Relaxed structures: Ge0.875Sn0.125/Si0.1875Ge0.71875Sn0.09375 on Ge0.875Sn0.125(001)

Each layer is strained to the substrate's lattice, and an alloy is one quasirandom cell.

Bulk Si0.1875Ge0.71875Sn0.09375, strained in its (001) plane (23 Ge, 6 Si and 3 Sn atoms), relaxed in r2SCAN+rVV10:
32
Lattice="8.1473 0 0 0 8.1473 0 0 0 11.2788" pbc="T T T"
Ge 4.15 0.018 0.685
Ge 8.072 0.013 0.67
Ge 0.017 4.068 0.739
Ge 4.06 4.062 0.75
Ge 6.093 4.073 2.15
Ge 6.118 0.003 2.161
Ge 2.054 4.083 2.155
Sn 2.029 8.142 2.167
Si 6.116 2.049 3.531
Si 6.095 6.1 3.514
Ge 2.021 2.138 3.603
Si 2.05 6.009 3.587
Si 8.119 2.133 4.844
Ge 8.132 6.008 4.848
Ge 4.088 2.02 4.94
Ge 4.083 6.12 4.942
Sn 0.034 0.03 6.306
Si 4.035 0.012 6.332
Ge 8.141 4.03 6.297
Ge 4.081 4.057 6.324
Ge 5.993 0.091 7.714
Ge 6.115 3.987 7.664
Ge 2.039 4.065 7.737
Si 2.15 0.002 7.789
Sn 6.099 6.087 9.146
Ge 2.062 2.016 9.158
Ge 6.09 2.065 9.151
Ge 2.063 6.127 9.16
Ge 8.137 2.044 10.548
Ge 4.086 2.066 10.581
Ge 0.075 6.108 10.615
Ge 4.01 6.088 10.652

A superlattice of the two layers (77 Ge, 10 Si and 9 Sn atoms), relaxed in r2SCAN:
96
Lattice="8.1473 0 0 0 8.1473 0 0 0 34.2299" pbc="T T T"
Ge 8.09 4.078 0.696
Ge 4.093 8.134 0.72
Ge 8.128 8.136 0.673
Ge 4.127 4.08 0.75
Ge 2.015 4.093 2.043
Ge 2.018 8.124 2.085
Ge 6.131 8.122 2.137
Ge 6.131 4.092 2.187
Ge 1.951 2.059 3.407
Ge 6.198 2.022 3.525
Ge 2.038 6.081 3.515
Ge 6.109 6.118 3.605
Ge 0.054 2.05 4.946
Sn 4.023 2.045 4.958
Ge 0.031 6.094 4.955
Ge 4.042 6.087 4.999
Ge 0.108 8.138 6.318
Ge 0.026 4.081 6.399
Ge 3.945 8.066 6.433
Ge 4.053 4.136 6.511
Sn 6.135 0.052 7.815
Ge 6.146 4.042 7.828
Ge 2.005 4.105 7.907
Ge 1.99 8.112 7.899
Ge 1.953 2.034 9.263
Ge 6.202 2.135 9.34
Ge 2.011 6.111 9.383
Sn 6.11 6.036 9.476
Ge 0.03 2.06 10.803
Sn 4.051 2.054 10.814
Ge 0.107 6.1 10.906
Ge 3.946 6.099 10.925
Ge 0.023 0.008 12.245
Ge 0.058 4.075 12.274
Ge 4.01 4.137 12.381
Ge 4.045 8.088 12.358
Ge 6.14 4.104 13.643
Ge 1.994 8.146 13.745
Ge 6.145 8.121 13.682
Ge 1.998 4.08 13.796
Ge 6.193 2.062 15.018
Ge 1.94 2.026 15.144
Ge 6.136 6.088 15.111
Ge 2.007 6.126 15.202
Ge 4.112 6.105 16.549
Sn 4.109 2.042 16.569
Ge 8.096 2.062 16.572
Ge 8.104 6.099 16.587
Ge 8.031 0.002 17.943
Ge 8.12 4.088 18.039
Ge 4.193 8.05 18.027
Ge 4.092 4.171 18.059
Ge 2.047 4.133 19.431
Sn 2.014 8.101 19.434
Ge 6.093 4.095 19.497
Ge 6.137 8.131 19.512
Ge 2.029 2.138 20.849
Si 6.112 2.05 20.854
Si 2.031 6.015 20.921
Si 6.116 6.101 20.878
Si 8.137 2.134 22.141
Ge 4.075 2.018 22.247
Ge 8.139 6.008 22.212
Ge 4.077 6.126 22.269
Sn 0.043 0.046 23.644
Ge 0.006 4.014 23.631
Ge 4.075 4.054 23.645
Si 4.03 0.017 23.659
Ge 5.989 0.095 25.049
Ge 6.115 3.979 24.992
Si 2.159 0.005 25.131
Ge 2.046 4.06 25.076
Ge 2.072 2.016 26.501
Ge 6.087 2.066 26.495
Ge 2.071 6.124 26.503
Sn 6.098 6.083 26.489
Ge 8.145 2.038 27.884
Ge 4.087 2.071 27.937
Ge 0.085 6.109 27.96
Ge 4.009 6.076 28.017
Ge 4.149 0.023 29.311
Ge 8.087 0.017 29.3
Ge 4.055 4.049 29.422
Ge 0.028 4.059 29.355
Sn 2.041 0.009 30.819
Ge 6.121 0.006 30.775
Ge 2.026 4.063 30.83
Ge 6.13 4.063 30.785
Si 6.113 6.108 32.119
Si 6.148 2.034 32.168
Si 2.043 6.016 32.23
Ge 2.005 2.123 32.32
Ge 4.109 6.086 33.531
Ge 8.119 6.091 33.497
Si 8.087 2.048 33.588
Ge 4.142 2.052 33.579
